Relaxed structures: MgHgO2

A uniaxial stress strained MgHgO2 along [0001]. Positive strain is tensile. Indices refer to the conventional cell of the ordered crystal (R-3m). The atoms and the rest of the lattice relaxed, so that the only stress is the imposed one.

MgHgO2 (R-3m), relaxed in rev-vdW-DF2 (VASP):
{"group": "R-3m", "cell": {"a": 3.213, "c": 18.197}, "sites": [["Hg", "3b", 0, 0, 0.5], ["Mg", "3a", 0, 0, 0], ["O", "6c", 0, 0, 0.3897]]}

MgHgO2 (R-3m), relaxed in vdW-DF-C09 (SIESTA):
{"group": "R-3m", "cell": {"a": 3.201, "c": 18.16}, "sites": [["Hg", "3b", 0, 0, 0.5], ["Mg", "3a", 0, 0, 0], ["O", "6c", 0, 0, 0.3901]]}

MgHgO2 (R-3m), -1.2% uniaxial strain along [0001], relaxed in r2SCAN (VASP) (doubtful: two programs disagree under PBEsol):
{"group": "R-3m", "cell": {"a": 3.207, "c": 17.904}, "sites": [["Hg", "3b", 0, 0, 0.5], ["Mg", "3a", 0, 0, 0], ["O", "6c", 0, 0, 0.3891]]}

MgHgO2 (R-3m), -1.2% uniaxial strain along [0001], relaxed in PBEsol (Quantum ESPRESSO) (doubtful: two programs disagree under PBEsol):
{"group": "R-3m", "cell": {"a": 3.214, "c": 17.779}, "sites": [["Hg", "3b", 0, 0, 0.5], ["Mg", "3a", 0, 0, 0], ["O", "6c", 0, 0, 0.3896]]}

MgHgO2 (R-3m), -1.2% uniaxial strain along [0001], relaxed in rev-vdW-DF2 (VASP):
{"group": "R-3m", "cell": {"a": 3.224, "c": 17.978}, "sites": [["Hg", "3b", 0, 0, 0.5], ["Mg", "3a", 0, 0, 0], ["O", "6c", 0, 0, 0.3889]]}

MgHgO2 (R-3m), -1.2% uniaxial strain along [0001], relaxed in vdW-DF-C09 (SIESTA):
{"group": "R-3m", "cell": {"a": 3.213, "c": 17.942}, "sites": [["Hg", "3b", 0, 0, 0.5], ["Mg", "3a", 0, 0, 0], ["O", "6c", 0, 0, 0.3894]]}

MgHgO2 (R-3m), +1.2% uniaxial strain along [0001], relaxed in r2SCAN (VASP) (doubtful: two programs disagree under PBEsol):
{"group": "R-3m", "cell": {"a": 3.186, "c": 18.339}, "sites": [["Hg", "3b", 0, 0, 0.5], ["Mg", "3a", 0, 0, 0], ["O", "6c", 0, 0, 0.3905]]}

MgHgO2 (R-3m), +1.2% uniaxial strain along [0001], relaxed in PBEsol (Quantum ESPRESSO) (doubtful: two programs disagree under PBEsol):
{"group": "R-3m", "cell": {"a": 3.191, "c": 18.21}, "sites": [["Hg", "3b", 0, 0, 0.5], ["Mg", "3a", 0, 0, 0], ["O", "6c", 0, 0, 0.3911]]}

MgHgO2 (R-3m), +1.2% uniaxial strain along [0001], relaxed in rev-vdW-DF2 (VASP):
{"group": "R-3m", "cell": {"a": 3.203, "c": 18.415}, "sites": [["Hg", "3b", 0, 0, 0.5], ["Mg", "3a", 0, 0, 0], ["O", "6c", 0, 0, 0.3903]]}

MgHgO2 (R-3m), +1.2% uniaxial strain along [0001], relaxed in vdW-DF-C09 (SIESTA):
{"group": "R-3m", "cell": {"a": 3.19, "c": 18.378}, "sites": [["Hg", "3b", 0, 0, 0.5], ["Mg", "3a", 0, 0, 0], ["O", "6c", 0, 0, 0.3907]]}

MgHgO2 (R-3m), +2.4% uniaxial strain along [0001], relaxed in r2SCAN (VASP) (doubtful: two programs disagree under PBEsol):
{"group": "R-3m", "cell": {"a": 3.178, "c": 18.556}, "sites": [["Hg", "3b", 0, 0, 0.5], ["Mg", "3a", 0, 0, 0], ["O", "6c", 0, 0, 0.3912]]}

MgHgO2 (R-3m), +2.4% uniaxial strain along [0001], relaxed in PBEsol (Quantum ESPRESSO) (doubtful: two programs disagree under PBEsol):
{"group": "R-3m", "cell": {"a": 3.182, "c": 18.426}, "sites": [["Hg", "3b", 0, 0, 0.5], ["Mg", "3a", 0, 0, 0], ["O", "6c", 0, 0, 0.3918]]}

MgHgO2 (R-3m), +2.4% uniaxial strain along [0001], relaxed in rev-vdW-DF2 (VASP):
{"group": "R-3m", "cell": {"a": 3.194, "c": 18.633}, "sites": [["Hg", "3b", 0, 0, 0.5], ["Mg", "3a", 0, 0, 0], ["O", "6c", 0, 0, 0.3909]]}

MgHgO2 (R-3m), +2.4% uniaxial strain along [0001], relaxed in vdW-DF-C09 (SIESTA):
{"group": "R-3m", "cell": {"a": 3.181, "c": 18.596}, "sites": [["Hg", "3b", 0, 0, 0.5], ["Mg", "3a", 0, 0, 0], ["O", "6c", 0, 0, 0.3914]]}

MgHgO2 (R-3m), +2.4% uniaxial strain along [0001], other dimensions held, relaxed in r2SCAN (VASP) (doubtful: two programs disagree under PBEsol):
{"group": "R-3m", "cell": {"a": 3.196, "c": 18.556}, "sites": [["Hg", "3b", 0, 0, 0.5], ["Mg", "3a", 0, 0, 0], ["O", "6c", 0, 0, 0.3911]]}

MgHgO2 (R-3m), +2.4% uniaxial strain along [0001], other dimensions held, relaxed in PBEsol (Quantum ESPRESSO) (doubtful: two programs disagree under PBEsol):
{"group": "R-3m", "cell": {"a": 3.202, "c": 18.426}, "sites": [["Hg", "3b", 0, 0, 0.5], ["Mg", "3a", 0, 0, 0], ["O", "6c", 0, 0, 0.3917]]}

MgHgO2 (R-3m), +2.4% uniaxial strain along [0001], other dimensions held, relaxed in rev-vdW-DF2 (VASP):
{"group": "R-3m", "cell": {"a": 3.213, "c": 18.633}, "sites": [["Hg", "3b", 0, 0, 0.5], ["Mg", "3a", 0, 0, 0], ["O", "6c", 0, 0, 0.3909]]}

MgHgO2 (R-3m), +2.4% uniaxial strain along [0001], other dimensions held, relaxed in vdW-DF-C09 (SIESTA):
{"group": "R-3m", "cell": {"a": 3.201, "c": 18.596}, "sites": [["Hg", "3b", 0, 0, 0.5], ["Mg", "3a", 0, 0, 0], ["O", "6c", 0, 0, 0.3913]]}
